Relaxed structures: amorphous C40Si40N20 at 2.852 g/cm³

A learned potential made each cell by melting and quenching, and DFT then relaxed it at 0 K.

A cell of the glass, at a fixed density (40 C, 20 N and 40 Si atoms), relaxed in r2SCAN+rVV10:
100
Lattice="10.3132 0 0 0 10.3132 0 0 0 10.3132" pbc="T T T"
C 5.563 2.564 0.039
Si 3.812 1.953 0.086
Si 5.299 7.064 0.182
C 2.891 3.595 0.442
N 3.677 7.648 0.364
C 7.504 4.689 0.527
C 0.658 0.544 0.701
Si 1.054 3.421 0.72
Si 10.17 8.235 0.736
C 8.073 7.975 0.777
C 6.157 2.11 1.193
C 9.965 9.994 1.153
C 3.627 0.856 1.518
C 0.611 1.765 1.51
Si 7.677 6.314 1.503
N 5.964 6.623 1.686
Si 2.886 7.276 1.861
C 9.014 0.304 1.992
Si 7.133 3.445 1.955
N 0.993 4.529 2.045
C 1.034 7.504 1.959
C 9.488 1.679 2.191
Si 2.708 4.368 2.151
Si 5.241 0.812 2.292
C 8.802 2.914 2.344
Si 7.734 9.263 2.375
Si 2.27 1.278 2.521
N 3.549 5.772 2.552
N 6.038 9.576 2.671
C 8.725 5.831 2.839
Si 9.78 4.362 2.883
N 5.793 4.117 3.016
Si 5.27 5.789 2.974
N 3.433 8.334 3.087
N 2.952 3.193 3.441
N 0.716 7.518 3.411
Si 5.042 8.485 3.686
N 5.019 1.476 3.949
Si 9.204 7.131 3.924
Si 1.978 8.768 3.891
Si 4.734 3.159 4.003
N 8.331 8.642 3.953
C 2.035 0.295 4.085
N 5.707 6.933 4.216
Si 9.727 1.631 4.407
C 10.258 3.428 4.457
Si 1.774 3.441 4.749
Si 3.92 0.506 4.926
Si 1.114 6.587 5.107
C 1.015 0.795 5.18
N 8.28 1.022 5.214
C 4.717 9.218 5.37
Si 7.916 9.561 5.423
C 9.651 6.315 5.529
N 4.746 3.826 5.592
C 1.81 8.155 5.624
C 1.976 5.049 5.688
C 1.88 1.98 5.937
Si 9.667 4.438 5.854
Si 5.928 7.127 5.955
C 6.118 9.053 6.14
C 3.252 1.421 6.365
Si 3.706 5.012 6.402
Si 3.458 8.123 6.397
Si 0.704 9.502 6.354
N 8.207 3.683 6.536
N 4.351 6.616 6.549
Si 7.718 1.954 6.653
C 0.946 4.618 6.84
N 7.194 6.376 6.832
C 9.148 8.93 6.807
Si 4.607 2.601 6.898
Si 8.837 7.071 7
C 6.071 1.591 7.278
Si 1.728 3.057 7.448
C 3.004 0.608 7.598
Si 7.408 4.821 7.556
C 1.856 9.891 7.722
C 3.465 3.797 7.846
Si 5.817 10.103 7.785
C 8.799 1.185 8.005
C 3.043 8.831 8.057
C 4.002 10.03 8.313
C 9.805 1.88 8.384
Si 0.685 5.404 8.468
C 9.284 6.148 8.543
Si 8.697 9.735 8.461
C 0.442 2.708 8.706
C 3.217 0.812 9.103
N 2.171 6.023 9.078
C 7.03 9.217 9.059
Si 3.385 4.782 9.391
Si 2.502 7.666 9.406
C 0.142 3.919 9.564
Si 6.168 4.269 9.637
N 4.96 5.524 9.642
Si 1.574 10.194 9.555
Si 8.89 4.842 9.721
N 1.059 8.482 9.803
C 6.908 8.278 10.053

A cell of the glass, at a fixed density (40 C, 20 N and 40 Si atoms), relaxed in r2SCAN+rVV10:
100
Lattice="10.3132 0 0 0 10.3132 0 0 0 10.3132" pbc="T T T"
Si 1.682 6.763 0.045
N 1.669 2.269 0.058
Si 4.342 0.351 0.232
C 5.592 8.086 0.305
C 5.675 2.804 0.365
Si 9.342 0.329 0.525
Si 0.907 3.781 0.55
Si 4.465 6.621 0.489
C 10.258 6.679 0.62
C 2.543 10.038 0.568
C 5.68 4.129 0.703
C 4.642 1.937 1.04
Si 7.389 1.952 0.991
Si 7.284 8.457 1.032
C 4.934 9.149 1.032
N 2.928 7.152 1.163
C 5.582 5.281 1.265
Si 1.741 1.146 1.379
C 7.617 0.03 1.482
N 0.158 0.58 1.816
C 10.205 6.324 1.937
Si 2.758 8.749 1.907
C 8.388 4.521 2.01
C 9.633 5.023 2.218
C 8.201 3.057 2.259
C 4.498 9.001 2.352
C 0.497 4.09 2.474
Si 6.953 5.559 2.556
Si 3.987 2.466 2.653
C 7.211 7.446 2.685
N 2.472 1.618 2.906
N 3.535 4.154 2.972
N 1.352 8.674 2.975
Si 0.218 9.953 3.305
Si 7.533 0.187 3.435
C 9.034 2.622 3.411
Si 0.776 7.092 3.397
C 10.279 3.185 3.615
Si 1.957 4.551 3.633
Si 5.567 8.25 3.58
N 5.184 2.109 3.833
N 2.103 6.269 3.984
C 8.917 9.465 4.014
Si 4.572 5.048 4.064
Si 8.393 7.755 4.102
C 6.418 4.762 4.2
C 8.19 1.788 4.344
Si 6.622 2.895 4.514
N 9.837 6.884 4.545
Si 1.893 1.609 4.602
C 4.802 6.907 4.567
C 6.134 9.798 4.629
N 0.578 0.519 4.786
C 1.003 3.34 4.818
Si 5.005 1.008 5.155
Si 3.106 7.092 5.242
Si 9.214 0.421 5.398
N 3.263 0.832 5.509
C 3.663 4.555 5.608
Si 6.227 6.109 5.572
C 7.584 7.331 5.747
C 5.924 2.398 6.235
C 2.903 5.537 6.173
Si 9.219 6.572 6.151
Si 6.887 8.998 6.195
N 2.479 8.337 6.347
N 9.119 4.843 6.535
Si 0.454 4.073 6.609
Si 4.659 3.66 6.744
Si 3.066 10.015 6.829
C 8.295 10.046 7.131
C 5.937 5.214 7.217
C 1.835 5.464 7.186
N 10.035 7.557 7.389
Si 1.46 7.344 7.461
C 5.636 8.831 7.491
C 6.763 2.578 7.57
Si 7.639 4.341 7.55
C 4.839 9.956 7.743
N 0.454 2.948 8.001
N 2.041 0.358 8.115
Si 7.465 1.027 8.328
C 3.567 3.116 8.257
C 5.481 6.116 8.344
Si 9.175 8.791 8.362
Si 1.938 2.086 8.596
Si 2.898 4.814 8.689
C 5.296 0.525 8.852
Si 5.202 2.389 8.896
Si 6.235 7.797 8.891
N 1.891 7.883 9.027
N 8.477 4.658 9.09
C 4.319 5.946 9.056
Si 9.571 3.237 9.389
Si 1.558 9.561 9.416
C 8.012 7.77 9.532
N 10.128 9.636 9.592
C 8.526 1.713 9.796
Si 8.854 6.158 9.828
N 1.869 5.041 10.074

A cell of the glass, at a fixed density (40 C, 20 N and 40 Si atoms), relaxed in r2SCAN+rVV10:
100
Lattice="10.3132 0 0 0 10.3132 0 0 0 10.3132" pbc="T T T"
C 8.126 0.729 0.237
Si 8.539 4.476 0.207
Si 6.545 8.604 0.209
Si 1.225 5.027 0.337
C 0.119 2.341 0.504
Si 3.195 2.517 0.584
C 9.846 5.684 0.607
C 3.251 0.751 0.706
C 9.407 0.06 0.849
C 3.993 7.961 0.758
C 1.199 8.832 0.757
C 0.117 0.993 0.936
Si 6.013 2.862 0.938
C 6.781 1.059 1.02
C 1.163 3.231 1.01
N 7.468 7.529 1.14
Si 4.612 5.395 1.209
C 5.054 8.617 1.276
C 10.004 8.889 1.276
Si 1.751 0.206 1.448
C 2.672 5.73 1.364
Si 9.142 7.124 1.405
N 7.462 3.781 1.528
C 4.34 3.536 1.644
Si 2.377 7.573 1.643
C 6.591 0.562 2.407
C 1.327 3.326 2.475
Si 2.864 4.27 2.59
N 5.526 5.946 2.634
Si 6.91 6.991 2.695
Si 5.465 9.415 2.876
N 8.538 6.529 3.112
Si 0.257 9.102 3.134
N 1.396 0.133 3.151
Si 7.577 3.209 3.221
C 6.986 1.41 3.376
C 1.906 7.89 3.523
N 6.341 8.191 3.844
N 4.175 10.036 3.833
Si 0.436 3.526 4.043
Si 5.111 5.172 4.13
Si 2.529 9.618 4.119
C 3.286 4.797 4.245
N 9.035 3.114 4.293
N 6.289 3.882 4.262
C 9.344 9.312 4.503
Si 2.058 6.381 4.719
Si 9.15 6.472 4.717
C 6.774 1.06 4.835
C 0.416 5.372 4.967
Si 4.986 0.394 5.201
N 1.513 2.621 5.181
C 9.466 8.213 5.288
Si 3.133 3.298 5.374
Si 8.266 0.149 5.51
N 4.421 2.057 5.519
Si 6.067 2.693 5.513
Si 6.017 7.638 5.465
N 5.106 6.187 5.554
N 2.183 10.076 5.818
Si 8.843 2.852 6.04
Si 1.218 1.254 6.222
C 7.781 6.481 6.233
C 5.003 9.121 6.316
N 9.567 1.166 6.399
C 0.208 5.251 6.403
C 2.551 7.015 6.499
N 3.427 4.163 6.829
Si 3.957 5.826 6.834
Si 3.146 8.867 6.783
N 7.628 9.53 6.838
C 7.175 3.139 6.904
Si 8.557 8.04 6.878
C 9.62 4.247 6.993
Si 7.838 4.927 7.42
Si 1.205 6.303 7.664
Si 6.138 9.439 7.751
C 1.414 1.948 7.931
Si 9.556 0.35 8.193
C 9.674 8.616 8.186
Si 2.805 3.392 8.25
Si 0.251 3.465 8.404
C 0.545 7.99 8.403
N 0.934 0.559 8.539
Si 6.811 2.197 8.527
N 4.518 6.085 8.455
C 3.313 9.218 8.6
C 1.552 4.763 8.82
C 6.004 0.521 8.923
N 6.053 8.146 8.934
C 4.094 2.589 9.228
N 7.458 5.094 9.152
Si 4.371 7.709 9.205
Si 1.589 9.302 9.23
Si 4.105 0.618 9.401
C 8.51 1.66 9.368
C 5.506 3.231 9.415
Si 5.676 5.097 9.418
C 9.467 2.81 9.803
C 6.811 0.076 10.199

A cell of the glass, at a fixed density (40 C, 20 N and 40 Si atoms), relaxed in r2SCAN+rVV10:
100
Lattice="10.3132 0 0 0 10.3132 0 0 0 10.3132" pbc="T T T"
C 5.722 6.786 0.007
C 6.361 1.85 0.133
Si 2.032 9.789 0.074
N 0.995 4.992 0.266
Si 6.971 5.345 0.398
Si 3.723 3.177 0.539
Si 8.315 1.708 0.6
Si 9.748 4.584 0.966
C 3.845 4.968 0.952
Si 3.439 8.014 0.982
N 3.423 9.731 1.137
N 9.206 2.943 1.347
C 5.046 7.164 1.305
C 9.756 9.051 1.308
C 0.648 9.699 1.435
Si 2.128 5.539 1.463
Si 7.102 9.113 1.57
N 2.969 2.196 1.754
C 7.653 0.623 2.009
Si 6.222 1.784 2.025
C 4.673 5.789 2.079
N 2.354 7.177 2.055
Si 3.615 0.619 2.286
C 5.658 8.124 2.338
C 8.777 8.417 2.325
Si 6.423 5.079 2.601
C 10.044 5.158 2.675
N 5.132 0.79 2.932
C 1.268 4.686 2.875
Si 9.325 2.325 3.044
Si 1.879 2.899 2.983
C 6.293 3.329 2.998
Si 1.093 0.106 3.084
N 0.605 1.752 3.171
Si 3.534 6.841 3.35
Si 9.237 6.794 3.279
C 8.246 0.816 3.429
C 4.953 8.079 3.527
N 2.694 0.208 3.663
Si 8.822 9.423 3.916
Si 9.05 4.4 4.12
C 7.652 5.815 4.081
N 0.251 9.517 4.308
Si 5.554 0.317 4.533
C 7.263 1.154 4.637
C 2.746 2.903 4.64
Si 6.855 2.956 4.626
Si 1.602 5.104 4.634
Si 0.715 7.714 4.733
C 2.381 6.814 4.835
C 5.178 8.799 4.81
Si 2.99 1.162 5.099
N 0.007 4.661 5.292
C 2.949 4.049 5.353
C 6.947 6.248 5.353
N 8.009 9.041 5.42
Si 6.656 7.985 5.735
N 4.569 1.089 5.793
Si 0.49 9.967 6.022
C 3.198 6.752 6.139
Si 7.911 0.349 6.156
N 1.987 0.41 6.24
C 6.561 3.472 6.422
N 0.54 8.301 6.368
Si 4.227 8.254 6.454
N 9.543 0.53 6.682
Si 3.505 5.097 6.848
Si 10.056 4.314 6.941
Si 6.476 5.369 6.89
Si 5.33 2.071 7.009
C 7.547 2.685 7.217
N 5.774 8.241 7.305
C 6.902 1.221 7.495
C 8.81 3.05 7.499
Si 2.88 9.929 7.522
C 1.205 3.495 7.679
N 4.929 5.268 7.816
Si 0.488 7.521 7.841
C 10.28 5.78 7.92
Si 9.7 1.557 8.083
C 2.441 4.104 8.112
N 7.325 6.333 8.171
C 1.018 2.267 8.264
C 4.556 2.551 8.65
C 2.201 1.864 8.838
C 3.131 2.994 8.919
Si 8.868 6.344 8.854
C 1.978 7.23 8.877
Si 6.382 7.697 8.886
N 9.5 8.014 8.86
C 2.465 0.493 9.003
Si 1.449 5.449 8.989
Si 7.065 0.535 9.232
C 8.959 0.745 9.505
Si 5.035 5.22 9.586
C 2.484 8.085 9.77
C 5.19 2.501 9.884
C 7.114 9.097 9.932
Si 8.995 9.243 9.895
N 8.645 5.442 10.305

A cell of the glass, at a fixed density (40 C, 20 N and 40 Si atoms), relaxed in r2SCAN+rVV10:
100
Lattice="10.3132 0 0 0 10.3132 0 0 0 10.3132" pbc="T T T"
N 4.659 8.106 0.006
C 0.603 3.703 0.089
Si 0.156 1.893 0.215
C 9.547 4.193 0.339
Si 8.914 5.911 0.266
C 8.518 3.206 0.423
Si 6.082 4.264 0.452
Si 4.722 9.743 0.712
N 6.36 0.037 0.817
Si 5.785 6.841 0.766
N 1.109 9.278 1.015
Si 9.707 8.988 1.121
Si 3.162 6.365 1.176
C 4.699 5.34 1.286
C 7.504 3.658 1.454
C 3.064 2.518 1.601
C 9.514 7.118 1.726
Si 1.434 3.386 1.871
C 0.314 1.918 2.062
N 3.811 9.909 2.188
Si 7.201 10.027 2.286
N 8.929 9.966 2.289
C 6.624 7.169 2.352
Si 2.196 9.111 2.357
C 2.724 7.405 2.513
C 3.834 2.339 2.732
C 7.994 4.12 2.661
C 10.096 6.827 2.817
C 6.814 8.346 2.983
Si 10.127 0.585 3.224
Si 4.565 5.031 3.188
Si 4.601 0.748 3.291
Si 9.577 3.119 3.251
N 6.37 0.701 3.399
Si 6.845 5.504 3.439
C 0.919 4.228 3.485
N 1.125 9.684 3.667
C 3.748 3.327 3.838
Si 3.505 6.973 4.064
Si 0.715 5.975 4.17
C 9.236 1.685 4.369
Si 6.436 8.068 4.78
Si 2.055 3.566 4.865
N 4.696 7.963 4.891
Si 6.516 0.685 5.119
C 7.221 6.431 5.075
C 4.617 0.64 5.213
C 1.951 7.052 5.208
Si 1.173 8.914 5.26
Si 4.553 3.693 5.484
N 9.995 5.53 5.494
C 6.304 4.128 5.644
N 3.108 4.583 5.876
Si 4.216 9.239 5.914
N 6.797 9.399 5.875
C 6.972 5.266 5.965
Si 9.584 1.891 6.082
Si 8.826 6.636 6.074
C 2.501 9.799 6.108
C 4.002 1.306 6.352
C 0.884 2.902 6.356
C 10.052 9.354 6.429
Si 6.663 2.522 6.468
C 2.693 0.723 6.668
Si 2.564 5.96 6.697
Si 0.101 4.495 6.831
C 9.387 8.227 6.845
C 4.75 2.418 6.91
C 8.337 2.87 7.144
C 9.947 0.384 7.151
C 7.869 5.392 7.173
C 8.696 4.166 7.391
Si 1.254 1.434 7.562
N 4.699 9.028 7.579
Si 6.403 9.261 7.605
N 1.269 5.407 7.824
C 3.913 6.35 7.963
C 4.957 5.453 8.164
N 6.943 0.41 8.389
Si 4.654 3.532 8.4
N 7.093 7.876 8.37
Si 6.697 6.156 8.452
Si 8.826 8.096 8.572
Si 3.801 8.047 8.719
N 1.977 8.365 8.727
Si 8.68 0.649 8.776
Si 1.101 6.827 9.039
N 3.132 3.28 9.157
N 9.69 6.759 9.264
C 1.469 1.076 9.439
Si 1.913 4.453 9.384
N 5.838 2.965 9.601
C 9.45 9.443 9.627
Si 1.073 9.6 9.617
N 4.365 0.679 9.844
Si 6.099 1.168 9.77
Si 3.073 1.788 10.134
C 8.68 1.928 10.07
C 2.181 6.019 10.142
C 7.069 5.807 10.187

A cell of the glass, at a fixed density (40 C, 20 N and 40 Si atoms), relaxed in r2SCAN+rVV10:
100
Lattice="10.3132 0 0 0 10.3132 0 0 0 10.3132" pbc="T T T"
N 2.662 2.147 0.22
Si 6.547 8.186 0.263
Si 2.021 6.414 0.45
N 5.728 6.559 0.377
C 5.587 3.34 0.683
C 0.242 9.725 0.655
Si 2.717 3.761 0.832
Si 5.838 1.506 1.02
N 0.132 6.601 1.003
Si 9.151 1.919 1.108
N 3.08 9.603 1.113
C 0.268 0.611 1.481
Si 2.938 0.94 1.481
C 4.46 4.06 1.492
C 8.834 3.92 1.559
Si 4.687 5.958 1.714
N 3.171 6.821 1.691
Si 10.168 8.287 1.874
C 7.514 1.464 1.985
N 1.57 4.328 1.995
Si 10.278 5.04 1.99
C 7.007 8.752 2.054
N 4.57 1.177 2.233
C 1.229 1.161 2.317
Si 2.911 8.431 2.371
C 8.329 8.169 2.622
Si 7.635 3.163 2.836
N 1.235 8.351 2.949
Si 7.532 0.053 3.232
Si 4.325 3.513 3.486
C 5.284 6.246 3.533
Si 5.892 8.027 3.454
N 0.196 5.38 3.721
Si 1.662 4.395 3.765
C 6.463 5.392 3.799
C 4.099 8.871 3.787
Si 4.655 0.452 3.866
C 7.822 7.456 3.917
Si 0.879 2.019 3.969
C 6.12 3.891 3.952
C 7.699 5.946 4.004
N 8.763 3.156 4.199
N 3.308 4.808 4.274
C 8.986 10.064 4.358
N 6.295 0.339 4.513
Si 9.124 4.878 4.583
Si 0.805 8.334 4.61
C 10.176 0.489 4.665
C 3.769 2 4.664
C 4.185 5.985 4.684
C 2.412 1.435 4.848
Si 8.954 8.265 5.118
Si 3.505 7.682 5.308
C 0.9 10.081 5.263
C 6.365 3.535 5.373
C 2.164 0.339 5.655
N 1.787 7.421 5.665
Si 8.06 3.057 5.808
Si 6.493 0.42 6.325
C 8.956 4.565 6.402
Si 4.055 2.467 6.521
C 5.499 3.664 6.518
Si 5.035 5.532 6.618
C 9.229 7.489 6.843
C 4.119 8.365 6.826
Si 3.309 9.986 7.04
C 7.649 1.799 7.058
Si 0.828 7.002 7.085
N 7.006 9.281 7.148
C 4.811 0.871 7.156
N 1.266 5.297 7.382
Si 8.198 5.999 7.369
C 6.389 6.444 7.625
Si 5.649 8.305 7.721
N 2.885 2.992 7.762
Si 10.19 4.335 7.827
Si 8.45 8.795 7.982
Si 9.09 1.412 8.129
Si 6.276 2.806 8.145
N 4.139 5.476 8.134
N 9.548 10.102 8.186
Si 2.642 4.699 8.256
C 5.356 1.232 8.541
C 2.296 0.054 8.636
C 0.176 2.599 8.597
C 0.808 7.761 8.792
Si 2.027 1.904 8.886
C 9.038 5.335 8.975
Si 0.63 9.565 9.107
Si 5.623 5.625 9.169
C 5.281 9.188 9.529
C 5.55 0.425 9.635
C 9.162 2.4 9.636
C 2.063 7.76 9.621
N 8.124 8.019 9.605
Si 9.576 6.919 9.706
C 6.334 3.937 9.767
Si 3.294 9.14 9.769
N 2.247 4.883 9.938
Si 8.257 4.039 10.056
